Relaxed structures from a DFT study of interstitial H at the Si core of the basal 90° Shockley partial in SiC (P63mc)

They can include metastable forms and reference structures, such as a clean host or a free molecule. Learned potentials proposed many of the starting structures, and made any amorphous part.

The defect in the dipole's cell (C448HSi448, charge -3), relaxed in r2SCAN:
897
Lattice="19.5304 -20.1947 -1.4829 17.7455 20.1947 1.5496 0 0 12.3107" pbc="T T T"
C 7.014 -2.983 -0.082
Si 5.336 -2.256 -0.096
C 19.114 -17.968 -0.003
Si 20.905 -17.345 -0.014
C 15.699 -15.421 0.017
C 20.991 -15.449 0.004
Si 17.466 -14.802 0.014
Si 22.779 -14.823 0.004
C 17.505 -12.906 0.026
C 22.819 -12.918 0.025
Si 15.739 -12.278 0.029
Si 21.045 -12.283 0.026
Si 26.391 -12.306 0.045
C 10.43 -10.422 0.031
C 15.739 -10.396 0.04
C 21.055 -10.388 0.039
C 26.402 -10.392 0.048
Si 13.964 -9.785 0.041
Si 19.275 -9.757 0.042
Si 24.622 -9.737 0.044
C 8.649 -7.957 0.007
Si 10.421 -7.364 0.04
C 31.819 -5.315 0.045
Si 6.937 -4.858 -0.03
Si 28.191 -4.557 0.04
C 33.748 -2.811 0.027
C 28.192 -2.623 0.014
Si 31.967 -2.14 0.035
C 25.757 -0.202 0.041
C 13.942 -7.903 0.053
C 19.251 -7.862 0.054
C 24.619 -7.826 0.051
C 29.976 -7.822 0.054
Si 15.697 -7.261 0.058
Si 21.026 -7.224 0.054
Si 26.404 -7.159 0.052
C 10.413 -5.512 0.061
C 15.643 -5.376 0.076
C 20.967 -5.336 0.064
C 26.389 -5.251 0.055
Si 12.139 -4.823 0.081
Si 17.393 -4.726 0.074
Si 22.742 -4.68 0.062
C 12.082 -2.936 0.125
C 17.271 -2.835 0.089
C 22.613 -2.794 0.068
Si 15.48 -2.219 0.107
Si 20.794 -2.181 0.074
Si 26.234 -2.018 0.086
C 15.244 -0.334 0.132
C 20.548 -0.301 0.079
Si 18.758 0.322 0.091
Si 10.32 -2.411 0.154
Si 13.423 0.278 0.186
C 9.896 -0.577 0.45
C 8.31 -0.561 1.102
Si 7.892 -2.395 1.443
C 2.939 -0.318 1.431
Si 4.762 0.293 1.377
C 4.943 2.184 1.44
Si 6.779 2.77 1.443
Si 18.248 -17.334 1.539
C 23.662 -15.469 1.539
C 18.337 -15.439 1.55
Si 20.113 -14.811 1.547
Si 7.769 -7.358 1.539
C 7.781 -5.499 1.523
C 4.442 -2.877 1.455
Si 2.718 -2.215 1.465
C 29.665 -0.174 1.547
Si 36.691 0.333 1.54
C 6.823 4.678 1.496
Si 10.431 10.448 1.544
C 15.803 12.31 1.538
C 21.102 12.281 1.537
Si 17.586 12.932 1.534
Si 22.874 12.881 1.537
Si 12.243 12.984 1.537
C 17.65 14.824 1.519
C 22.911 14.76 1.516
Si 14.1 15.492 1.522
Si 19.437 15.451 1.51
C 19.563 17.348 1.484
Si 17.816 17.996 1.494
Si 14.836 -14.779 1.558
C 14.863 -12.892 1.567
C 20.157 -12.911 1.562
C 25.492 -12.942 1.577
Si 13.092 -12.282 1.569
Si 18.386 -12.282 1.566
Si 23.716 -12.288 1.569
C 13.09 -10.409 1.577
C 18.391 -10.393 1.579
C 23.728 -10.386 1.58
Si 11.314 -9.816 1.572
Si 16.615 -9.766 1.582
Si 21.945 -9.748 1.58
Si 27.294 -9.735 1.59
C 11.303 -7.95 1.579
C 16.589 -7.875 1.595
C 21.93 -7.848 1.591
C 27.299 -7.814 1.591
Si 13.054 -7.304 1.593
Si 18.354 -7.24 1.596
Si 23.711 -7.197 1.591
Si 29.083 -7.154 1.592
C 13.018 -5.427 1.616
C 18.293 -5.354 1.609
C 23.667 -5.307 1.598
C 29.098 -5.234 1.587
Si 9.543 -4.923 1.602
Si 14.752 -4.754 1.62
Si 20.056 -4.708 1.606
Si 25.453 -4.623 1.596
Si 30.924 -4.639 1.583
C 14.648 -2.861 1.646
C 19.926 -2.819 1.614
C 25.339 -2.742 1.6
C 31 -2.749 1.573
Si 18.124 -2.2 1.626
Si 34.674 -2.182 1.562
Si 23.493 -2.14 1.604
Si 29.16 -2.005 1.574
H 27.345 -1.067 1.59
C 17.902 -0.315 1.634
C 23.181 -0.272 1.609
C 34.902 -0.29 1.553
Si 21.405 0.337 1.614
Si 26.681 0.395 1.624
Si 31.418 0.384 1.556
C 10.508 2.085 1.645
C 15.93 2.202 1.632
C 21.236 2.232 1.604
C 26.44 2.338 1.589
C 31.601 2.281 1.563
Si 12.302 2.77 1.639
Si 17.697 2.836 1.615
Si 22.987 2.869 1.596
Si 33.362 2.879 1.559
Si 28.164 2.988 1.572
C 12.235 4.673 1.598
C 17.61 4.727 1.593
C 22.917 4.76 1.585
C 28.181 4.859 1.573
Si 8.628 5.292 1.56
Si 14.02 5.333 1.593
Si 19.38 5.363 1.586
Si 24.673 5.408 1.581
Si 29.948 5.437 1.572
C 8.638 7.222 1.554
C 13.992 7.241 1.573
C 19.338 7.258 1.572
C 24.643 7.291 1.574
C 29.956 7.316 1.578
Si 12.205 7.87 1.567
Si 17.56 7.879 1.57
Si 22.873 7.883 1.571
Si 28.179 7.907 1.577
C 12.208 9.78 1.552
C 17.551 9.771 1.555
C 22.858 9.762 1.559
Si 15.778 10.41 1.552
Si 21.092 10.392 1.554
Si 26.399 10.369 1.567
C 9.558 -3.091 1.664
Si 12.867 -2.262 1.672
Si 16.099 0.308 1.659
C 12.572 -0.379 1.753
Si 10.704 0.184 1.888
Si 7.493 0.206 2.752
C 5.624 -0.361 2.886
Si 6.937 -4.858 3.047
C 7.014 -2.983 2.996
Si 5.336 -2.256 2.981
Si 2.078 0.321 2.982
C 7.687 2.105 2.971
C 2.249 2.214 3.001
Si 4.058 2.828 2.988
Si 5.933 5.337 3.037
Si 22.073 15.419 3.047
C 16.906 17.363 3.038
C 19.113 -17.969 3.075
Si 20.904 -17.345 3.063
C 15.697 -15.423 3.095
C 20.99 -15.449 3.082
Si 17.464 -14.803 3.092
Si 22.779 -14.824 3.082
C 17.505 -12.907 3.103
C 22.819 -12.919 3.103
Si 15.738 -12.28 3.107
Si 21.045 -12.283 3.104
Si 26.391 -12.306 3.123
C 10.43 -10.422 3.108
C 15.739 -10.397 3.118
C 21.055 -10.389 3.117
C 26.402 -10.392 3.126
Si 13.963 -9.785 3.118
Si 19.275 -9.757 3.12
Si 24.622 -9.737 3.122
C 8.649 -7.958 3.084
C 13.942 -7.903 3.131
C 19.251 -7.862 3.132
C 24.618 -7.826 3.129
C 29.976 -7.822 3.132
Si 10.421 -7.365 3.117
Si 15.697 -7.261 3.136
Si 21.026 -7.224 3.132
Si 26.404 -7.16 3.13
C 10.413 -5.512 3.139
C 20.967 -5.336 3.141
C 26.389 -5.251 3.134
C 31.819 -5.315 3.122
Si 22.742 -4.68 3.138
Si 28.191 -4.558 3.135
C 22.613 -2.794 3.143
C 33.748 -2.81 3.104
C 28.191 -2.625 3.147
Si 31.966 -2.14 3.103
Si 26.234 -2.025 3.114
C 32.268 -0.26 3.094
Si 34.044 0.347 3.092
Si 28.811 0.551 3.083
C 34.218 2.241 3.096
C 23.851 2.261 3.135
C 29.025 2.415 3.113
Si 9.544 2.694 3.137
Si 20.354 2.848 3.142
Si 25.584 2.923 3.118
Si 30.769 2.939 3.106
C 9.528 4.628 3.116
C 14.932 4.711 3.137
C 20.27 4.739 3.127
C 25.548 4.812 3.118
C 30.823 4.822 3.109
Si 11.321 5.3 3.128
Si 16.709 5.353 3.129
Si 22.034 5.375 3.122
Si 27.303 5.445 3.113
C 11.311 7.222 3.107
C 16.67 7.253 3.112
C 21.994 7.266 3.111
C 27.295 7.318 3.115
Si 9.532 7.873 3.093
Si 14.886 7.875 3.109
Si 20.222 7.879 3.108
Si 25.522 7.897 3.112
C 9.539 9.792 3.083
C 14.883 9.773 3.093
C 20.208 9.766 3.095
C 25.512 9.766 3.106
Si 13.106 10.422 3.089
Si 18.44 10.403 3.091
Si 23.741 10.377 3.097
C 13.13 12.33 3.077
C 18.46 12.299 3.075
C 23.741 12.254 3.081
Si 14.921 12.949 3.075
Si 20.236 12.916 3.072
C 14.982 14.841 3.062
C 20.293 14.806 3.053
Si 16.78 15.467 3.055
C 15.643 -5.376 3.154
Si 12.139 -4.823 3.158
Si 17.393 -4.726 3.152
C 12.082 -2.936 3.202
C 17.271 -2.835 3.166
Si 10.32 -2.411 3.231
Si 15.48 -2.219 3.185
Si 20.794 -2.181 3.151
C 15.244 -0.334 3.209
C 20.548 -0.301 3.154
C 25.761 -0.21 3.192
Si 18.758 0.322 3.167
Si 24.02 0.364 3.157
C 13.24 2.171 3.189
C 18.594 2.216 3.154
Si 15.016 2.818 3.168
Si 13.423 0.278 3.263
C 9.896 -0.577 3.528
C 8.31 -0.561 4.18
C 4.442 -2.877 4.533
Si 7.892 -2.395 4.521
Si 2.718 -2.215 4.542
C 2.94 -0.318 4.509
Si 4.762 0.293 4.455
C 4.943 2.184 4.518
Si 6.779 2.77 4.52
Si 18.247 -17.334 4.617
C 23.662 -15.469 4.617
C 18.336 -15.44 4.628
Si 14.831 -14.784 4.636
Si 20.113 -14.811 4.624
C 14.861 -12.895 4.644
C 20.156 -12.911 4.64
Si 13.091 -12.282 4.647
Si 18.385 -12.283 4.644
Si 23.716 -12.288 4.646
Si 11.314 -9.816 4.65
Si 7.769 -7.358 4.617
C 7.781 -5.499 4.601
Si 34.674 -2.182 4.639
C 34.898 -0.29 4.63
C 29.666 -0.186 4.622
Si 36.69 0.333 4.618
Si 31.42 0.38 4.631
C 31.599 2.277 4.643
Si 33.361 2.877 4.638
C 6.823 4.678 4.574
Si 8.628 5.292 4.637
Si 29.948 5.438 4.65
C 8.638 7.222 4.631
C 19.338 7.258 4.649
Si 12.205 7.869 4.644
Si 17.56 7.879 4.648
Si 22.873 7.884 4.648
C 12.208 9.78 4.629
C 17.551 9.771 4.633
C 22.857 9.762 4.637
Si 10.431 10.448 4.622
Si 15.778 10.41 4.63
Si 21.092 10.392 4.631
Si 26.399 10.369 4.644
C 15.803 12.31 4.615
C 21.102 12.281 4.615
Si 17.586 12.932 4.612
Si 22.874 12.881 4.615
Si 12.243 12.985 4.614
C 17.65 14.824 4.596
C 22.911 14.76 4.593
Si 14.1 15.492 4.599
Si 19.437 15.451 4.588
C 19.563 17.348 4.561
Si 17.816 17.996 4.571
C 18.02 19.892 4.557
C 25.492 -12.942 4.655
C 13.09 -10.41 4.655
C 18.391 -10.393 4.656
C 23.728 -10.386 4.658
Si 16.615 -9.766 4.659
Si 21.945 -9.748 4.658
Si 27.293 -9.735 4.667
C 11.303 -7.95 4.657
C 16.589 -7.875 4.672
C 21.93 -7.848 4.669
C 27.299 -7.814 4.669
Si 13.054 -7.304 4.671
Si 18.354 -7.241 4.673
Si 23.711 -7.197 4.669
Si 29.084 -7.158 4.673
C 13.018 -5.427 4.693
C 18.293 -5.354 4.687
C 23.666 -5.306 4.675
C 29.101 -5.24 4.672
Si 9.543 -4.923 4.679
Si 14.752 -4.754 4.697
Si 20.056 -4.708 4.683
Si 25.451 -4.622 4.672
Si 30.929 -4.65 4.662
C 9.558 -3.091 4.742
C 14.648 -2.861 4.723
C 19.926 -2.819 4.691
C 31.016 -2.759 4.654
C 25.348 -2.74 4.671
Si 12.867 -2.262 4.75
Si 18.124 -2.2 4.703
Si 23.491 -2.142 4.68
Si 29.216 -2.027 4.652
C 17.901 -0.315 4.711
C 23.166 -0.275 4.691
Si 16.099 0.308 4.737
Si 21.397 0.336 4.692
Si 26.637 0.506 4.726
C 10.508 2.085 4.723
C 15.929 2.202 4.709
C 21.235 2.232 4.682
C 26.43 2.381 4.671
Si 12.302 2.77 4.717
Si 17.697 2.836 4.692
Si 22.987 2.869 4.672
Si 28.167 3.001 4.651
C 12.235 4.673 4.675
C 17.61 4.727 4.671
C 22.916 4.76 4.662
C 28.18 4.865 4.652
Si 14.02 5.333 4.671
Si 19.38 5.363 4.664
Si 24.671 5.41 4.655
C 13.992 7.241 4.651
C 24.642 7.292 4.65
C 29.957 7.316 4.656
Si 28.179 7.906 4.655
C 12.572 -0.378 4.831
Si 10.704 0.184 4.965
Si 7.493 0.206 5.829
C 5.624 -0.361 5.963
C 7.687 2.105 6.049
Si 20.905 -17.345 6.141
Si 6.937 -4.858 6.125
C 7.014 -2.983 6.073
Si 5.336 -2.256 6.059
Si 2.078 0.321 6.059
Si 28.772 0.521 6.146
C 2.249 2.214 6.079
Si 4.058 2.828 6.066
Si 5.933 5.337 6.115
Si 20.236 12.916 6.15
C 14.982 14.841 6.14
C 20.293 14.806 6.13
Si 22.073 15.419 6.124
Si 16.78 15.467 6.133
C 16.906 17.363 6.115
C 19.114 -17.969 6.152
C 15.696 -15.425 6.172
C 20.99 -15.45 6.159
Si 17.463 -14.804 6.169
Si 22.779 -14.824 6.16
C 17.504 -12.907 6.181
C 22.819 -12.919 6.181
Si 15.737 -12.281 6.185
Si 21.045 -12.283 6.181
Si 26.391 -12.306 6.2
C 10.43 -10.422 6.186
C 15.738 -10.397 6.195
C 21.055 -10.389 6.194
C 26.402 -10.392 6.203
Si 13.963 -9.785 6.196
Si 19.275 -9.758 6.197
Si 24.622 -9.737 6.199
C 8.649 -7.958 6.162
C 13.942 -7.903 6.208
C 19.251 -7.862 6.21
C 24.618 -7.825 6.206
C 29.977 -7.825 6.211
Si 10.421 -7.365 6.195
Si 15.697 -7.261 6.214
Si 21.025 -7.224 6.209
Si 26.404 -7.16 6.208
C 10.413 -5.512 6.217
C 15.643 -5.376 6.232
C 20.967 -5.337 6.219
C 31.821 -5.318 6.201
C 26.387 -5.249 6.211
Si 12.139 -4.823 6.236
Si 17.393 -4.726 6.229
Si 22.741 -4.681 6.216
Si 28.184 -4.55 6.204
C 17.271 -2.835 6.243
C 22.611 -2.795 6.22
C 33.75 -2.812 6.183
C 28.175 -2.587 6.199
Si 20.791 -2.181 6.228
Si 31.973 -2.141 6.186
Si 26.202 -2.045 6.213
C 20.542 -0.301 6.232
C 32.262 -0.261 6.174
C 25.757 -0.221 6.245
Si 18.755 0.322 6.245
Si 34.041 0.347 6.171
Si 24.01 0.36 6.231
C 18.593 2.217 6.232
C 34.217 2.24 6.174
C 23.851 2.259 6.213
C 29.008 2.393 6.186
Si 9.544 2.694 6.215
Si 15.016 2.818 6.245
Si 20.353 2.849 6.22
Si 25.571 2.946 6.206
Si 30.759 2.926 6.183
C 9.529 4.628 6.194
C 14.932 4.711 6.214
C 20.27 4.739 6.204
C 25.544 4.824 6.197
C 30.817 4.813 6.187
Si 11.321 5.3 6.205
Si 16.709 5.353 6.207
Si 22.034 5.375 6.199
Si 27.302 5.449 6.192
C 11.311 7.222 6.185
C 16.67 7.253 6.189
C 21.994 7.266 6.188
C 27.295 7.32 6.194
Si 9.532 7.873 6.171
Si 14.886 7.875 6.187
Si 20.222 7.879 6.186
Si 25.521 7.898 6.189
C 9.539 9.792 6.161
C 14.883 9.773 6.171
C 20.208 9.766 6.173
C 25.512 9.766 6.183
Si 13.106 10.422 6.166
Si 18.44 10.403 6.169
Si 23.74 10.377 6.174
C 13.13 12.329 6.154
C 18.46 12.299 6.153
C 23.741 12.255 6.158
Si 14.921 12.949 6.152
C 12.082 -2.936 6.28
Si 10.32 -2.411 6.309
Si 15.48 -2.219 6.262
C 15.244 -0.334 6.287
Si 13.423 0.278 6.341
C 13.24 2.171 6.267
C 9.896 -0.577 6.606
C 8.31 -0.561 7.258
Si 4.762 0.293 7.532
C 4.442 -2.877 7.611
Si 7.892 -2.395 7.598
Si 2.718 -2.215 7.62
C 2.939 -0.318 7.587
C 4.943 2.184 7.595
Si 6.779 2.77 7.598
C 19.563 17.348 7.639
Si 17.816 17.996 7.648
C 18.02 19.892 7.634
Si 18.247 -17.334 7.694
C 23.662 -15.469 7.694
C 18.336 -15.44 7.705
Si 14.832 -14.784 7.714
Si 20.113 -14.811 7.702
C 14.861 -12.895 7.722
C 20.156 -12.911 7.718
C 25.492 -12.942 7.732
Si 13.091 -12.282 7.724
Si 18.385 -12.283 7.721
Si 23.716 -12.288 7.724
C 13.09 -10.409 7.732
C 18.391 -10.393 7.734
C 23.728 -10.385 7.735
Si 11.314 -9.816 7.728
Si 16.615 -9.766 7.736
Si 21.945 -9.748 7.736
Si 27.294 -9.735 7.745
C 11.303 -7.95 7.734
C 16.589 -7.875 7.75
C 21.929 -7.848 7.746
C 27.299 -7.813 7.746
Si 7.769 -7.358 7.695
Si 13.054 -7.304 7.749
Si 23.71 -7.198 7.747
Si 29.083 -7.155 7.747
C 7.781 -5.499 7.678
C 29.098 -5.23 7.743
Si 30.928 -4.648 7.738
C 31.012 -2.758 7.729
Si 34.676 -2.183 7.717
Si 29.208 -2.019 7.73
C 34.899 -0.291 7.707
C 29.647 -0.184 7.706
Si 36.69 0.333 7.695
Si 31.409 0.377 7.713
C 31.596 2.273 7.719
C 26.418 2.387 7.745
Si 33.358 2.876 7.715
Si 28.161 2.99 7.728
C 6.823 4.678 7.652
C 17.61 4.727 7.748
C 22.916 4.76 7.74
C 28.179 4.859 7.729
Si 8.628 5.292 7.715
Si 14.02 5.333 7.749
Si 19.38 5.363 7.742
Si 24.669 5.414 7.736
Si 29.945 5.435 7.728
C 8.638 7.222 7.709
C 13.992 7.24 7.728
C 19.338 7.258 7.727
C 24.642 7.295 7.73
C 29.956 7.314 7.734
Si 12.205 7.869 7.722
Si 17.56 7.879 7.725
Si 22.872 7.885 7.726
Si 28.179 7.907 7.733
C 12.208 9.779 7.707
C 17.551 9.771 7.711
C 22.857 9.763 7.715
Si 10.431 10.447 7.7
Si 15.778 10.409 7.707
Si 21.091 10.392 7.709
Si 26.399 10.369 7.722
C 15.803 12.31 7.693
C 21.102 12.281 7.692
Si 17.586 12.932 7.689
Si 22.874 12.881 7.692
Si 12.244 12.982 7.692
C 17.65 14.824 7.673
C 22.911 14.76 7.671
Si 14.102 15.49 7.678
Si 19.438 15.451 7.665
Si 18.354 -7.241 7.751
C 13.018 -5.427 7.771
C 18.293 -5.354 7.764
C 23.664 -5.307 7.753
Si 9.543 -4.923 7.757
Si 14.752 -4.754 7.775
Si 20.055 -4.709 7.761
Si 25.449 -4.628 7.752
C 9.558 -3.091 7.819
C 14.648 -2.86 7.801
C 19.926 -2.819 7.769
C 25.339 -2.744 7.756
Si 12.867 -2.262 7.827
Si 18.124 -2.2 7.781
Si 23.481 -2.143 7.76
C 17.9 -0.315 7.789
C 23.159 -0.277 7.765
Si 16.098 0.308 7.815
Si 21.391 0.335 7.769
Si 26.621 0.507 7.777
C 10.508 2.085 7.801
C 15.929 2.202 7.787
C 21.235 2.232 7.759
Si 12.302 2.77 7.795
Si 17.697 2.837 7.77
Si 22.986 2.869 7.751
C 12.235 4.673 7.753
C 12.572 -0.378 7.909
Si 10.704 0.184 8.043
Si 7.493 0.206 8.907
C 5.624 -0.361 9.041
Si 5.336 -2.256 9.137
Si 2.078 0.321 9.137
C 7.687 2.105 9.126
Si 4.058 2.828 9.143
C 19.114 -17.969 9.229
Si 20.905 -17.345 9.219
C 15.698 -15.423 9.25
C 20.991 -15.449 9.237
Si 17.465 -14.803 9.247
Si 22.779 -14.824 9.237
C 8.649 -7.958 9.24
Si 6.937 -4.858 9.203
C 7.014 -2.983 9.151
Si 34.042 0.347 9.247
C 2.249 2.214 9.156
Si 5.933 5.337 9.192
Si 9.532 7.872 9.248
C 9.539 9.791 9.238
C 14.884 9.773 9.249
Si 13.107 10.421 9.244
Si 18.44 10.403 9.247
C 13.131 12.328 9.232
C 18.46 12.299 9.231
C 23.741 12.255 9.236
Si 14.922 12.948 9.23
Si 20.236 12.916 9.228
C 14.983 14.84 9.217
C 20.293 14.806 9.208
Si 22.073 15.419 9.202
Si 16.781 15.467 9.21
C 16.907 17.363 9.193
C 17.505 -12.907 9.258
C 22.819 -12.919 9.258
Si 15.738 -12.28 9.262
Si 21.045 -12.283 9.259
Si 26.391 -12.306 9.278
C 10.43 -10.422 9.264
C 15.739 -10.397 9.273
C 21.055 -10.388 9.272
C 26.402 -10.392 9.281
Si 13.963 -9.785 9.274
Si 19.275 -9.757 9.275
Si 24.622 -9.737 9.277
C 13.942 -7.903 9.286
C 19.251 -7.862 9.287
C 24.618 -7.825 9.284
C 29.977 -7.825 9.286
Si 10.421 -7.364 9.272
Si 15.697 -7.261 9.291
Si 21.025 -7.224 9.287
Si 26.404 -7.159 9.286
C 10.413 -5.512 9.294
C 15.643 -5.376 9.309
C 20.967 -5.336 9.297
C 31.821 -5.318 9.277
C 26.387 -5.249 9.289
Si 12.139 -4.823 9.314
Si 17.393 -4.726 9.307
Si 22.741 -4.681 9.296
Si 28.184 -4.549 9.281
C 17.271 -2.835 9.322
C 22.611 -2.795 9.302
C 33.751 -2.812 9.259
C 28.176 -2.587 9.273
Si 15.48 -2.219 9.34
Si 20.792 -2.181 9.307
Si 31.974 -2.142 9.263
Si 26.202 -2.044 9.297
C 20.541 -0.301 9.311
C 32.264 -0.261 9.25
C 25.758 -0.221 9.3
Si 18.755 0.322 9.323
Si 24.011 0.36 9.299
Si 28.772 0.521 9.261
C 13.24 2.171 9.345
C 18.593 2.217 9.31
C 34.217 2.24 9.251
C 23.851 2.26 9.291
C 29.009 2.394 9.262
Si 9.544 2.694 9.293
Si 15.016 2.818 9.323
Si 20.353 2.849 9.298
Si 25.571 2.946 9.285
Si 30.759 2.927 9.259
C 9.528 4.628 9.272
C 14.932 4.711 9.292
C 20.27 4.739 9.282
C 25.544 4.824 9.277
C 30.817 4.813 9.265
Si 11.321 5.3 9.283
Si 16.709 5.353 9.285
Si 22.033 5.375 9.278
Si 27.302 5.449 9.269
C 11.311 7.222 9.263
C 16.67 7.252 9.267
C 21.994 7.266 9.266
C 27.295 7.32 9.27
Si 14.886 7.875 9.264
Si 20.222 7.88 9.264
Si 25.521 7.898 9.268
C 20.208 9.766 9.25
C 25.512 9.766 9.262
Si 23.74 10.377 9.252
C 12.082 -2.936 9.358
Si 10.32 -2.411 9.386
C 15.244 -0.334 9.365
Si 13.423 0.278 9.419
C 9.896 -0.577 9.683
C 8.31 -0.561 10.335
Si 4.762 0.293 10.61
C 4.442 -2.878 10.688
Si 7.892 -2.395 10.676
Si 2.718 -2.214 10.698
C 2.94 -0.318 10.664
C 4.943 2.184 10.673
Si 6.779 2.77 10.676
C 6.823 4.678 10.729
C 22.911 14.76 10.749
Si 19.438 15.451 10.743
C 19.563 17.348 10.717
Si 17.816 17.996 10.727
C 18.02 19.892 10.712
Si 18.248 -17.334 10.772
C 23.662 -15.469 10.772
C 18.337 -15.439 10.782
Si 14.835 -14.78 10.792
Si 20.113 -14.811 10.779
C 14.863 -12.892 10.8
C 20.157 -12.911 10.795
C 25.492 -12.942 10.81
Si 13.092 -12.282 10.802
Si 18.386 -12.282 10.799
Si 23.716 -12.288 10.802
C 13.09 -10.409 10.81
C 18.391 -10.393 10.811
C 23.728 -10.385 10.813
Si 11.314 -9.816 10.805
Si 16.615 -9.766 10.814
Si 21.945 -9.748 10.813
Si 27.293 -9.735 10.823
C 11.303 -7.95 10.812
C 16.589 -7.875 10.828
C 21.93 -7.847 10.824
C 27.299 -7.814 10.823
Si 7.769 -7.358 10.772
Si 13.054 -7.303 10.826
Si 18.354 -7.241 10.829
Si 23.711 -7.196 10.825
Si 29.084 -7.158 10.822
C 7.781 -5.499 10.756
C 13.018 -5.427 10.849
C 18.293 -5.354 10.842
C 23.666 -5.305 10.832
C 29.101 -5.24 10.814
Si 9.543 -4.923 10.835
Si 20.056 -4.708 10.839
Si 25.451 -4.62 10.832
Si 30.929 -4.65 10.814
C 19.926 -2.819 10.848
C 31.018 -2.76 10.803
C 25.348 -2.737 10.841
Si 34.674 -2.182 10.795
Si 23.492 -2.141 10.841
Si 29.218 -2.027 10.806
C 23.165 -0.275 10.838
C 34.899 -0.29 10.785
C 29.676 -0.188 10.785
Si 21.396 0.336 10.845
Si 36.69 0.333 10.772
Si 31.425 0.38 10.793
Si 26.647 0.507 10.83
C 21.235 2.232 10.837
C 31.6 2.277 10.795
C 26.43 2.383 10.819
Si 17.697 2.836 10.848
Si 22.987 2.87 10.83
Si 33.361 2.878 10.792
Si 28.167 3.001 10.803
C 12.235 4.673 10.831
C 17.61 4.727 10.826
C 22.916 4.761 10.817
C 28.181 4.866 10.806
Si 8.628 5.292 10.793
Si 14.02 5.333 10.826
Si 19.38 5.363 10.819
Si 24.671 5.411 10.818
Si 29.948 5.438 10.806
C 8.638 7.222 10.787
C 13.992 7.24 10.806
C 19.338 7.258 10.805
C 24.642 7.292 10.809
C 29.957 7.316 10.811
Si 12.205 7.869 10.8
Si 17.56 7.879 10.803
Si 22.873 7.884 10.804
Si 28.179 7.906 10.811
C 12.208 9.779 10.785
C 17.551 9.771 10.788
C 22.857 9.762 10.793
Si 10.431 10.447 10.776
Si 15.778 10.409 10.785
Si 21.092 10.392 10.787
Si 26.399 10.369 10.8
C 15.803 12.31 10.771
C 21.102 12.281 10.77
Si 17.586 12.932 10.767
Si 22.874 12.881 10.77
Si 12.244 12.982 10.769
C 17.65 14.824 10.752
Si 14.102 15.49 10.755
Si 14.752 -4.754 10.853
C 9.558 -3.091 10.897
C 14.648 -2.861 10.879
Si 12.867 -2.262 10.905
Si 18.124 -2.2 10.859
C 17.901 -0.315 10.868
Si 16.099 0.308 10.893
C 10.508 2.085 10.878
C 15.929 2.202 10.865
Si 12.302 2.77 10.872
C 12.572 -0.378 10.986
Si 10.704 0.184 11.121
Si 7.493 0.206 11.984
C 5.624 -0.361 12.119
Si 2.078 0.321 12.214
C 7.687 2.105 12.204
C 2.249 2.214 12.234
Si 4.058 2.828 12.221
C 32.271 -0.26 12.331
Si 34.046 0.347 12.327
Si 28.812 0.543 12.308
C 34.218 2.241 12.329
C 29.023 2.411 12.335
Si 30.768 2.937 12.336
C 9.528 4.628 12.349
C 30.823 4.821 12.343
Si 5.933 5.337 12.27
Si 27.302 5.446 12.348
C 11.311 7.222 12.34
C 16.67 7.253 12.345
C 21.994 7.266 12.344
C 27.295 7.318 12.349
Si 9.532 7.873 12.326
Si 14.886 7.875 12.342
Si 20.222 7.879 12.342
Si 25.522 7.897 12.346
C 9.539 9.792 12.315
C 14.883 9.773 12.326
C 20.208 9.766 12.328
C 25.512 9.766 12.339
Si 13.106 10.422 12.322
Si 18.44 10.403 12.325
Si 23.741 10.377 12.33
C 13.13 12.329 12.31
C 18.46 12.299 12.309
C 23.741 12.255 12.314
Si 14.921 12.949 12.308
Si 20.236 12.916 12.305
C 14.982 14.841 12.295
C 20.293 14.806 12.286
Si 22.073 15.419 12.28
Si 16.78 15.467 12.288
C 16.906 17.363 12.271
Si 24.018 0.366 12.37
C 13.24 2.171 12.422
C 18.594 2.216 12.388
C 23.85 2.263 12.368
Si 9.544 2.694 12.37
Si 15.016 2.818 12.401
Si 20.354 2.848 12.376
Si 25.584 2.923 12.371
C 14.932 4.711 12.37
C 20.27 4.739 12.36
C 25.548 4.812 12.355
Si 11.321 5.3 12.361
Si 16.709 5.353 12.362
Si 22.034 5.375 12.355
C 18.02 19.892 13.79
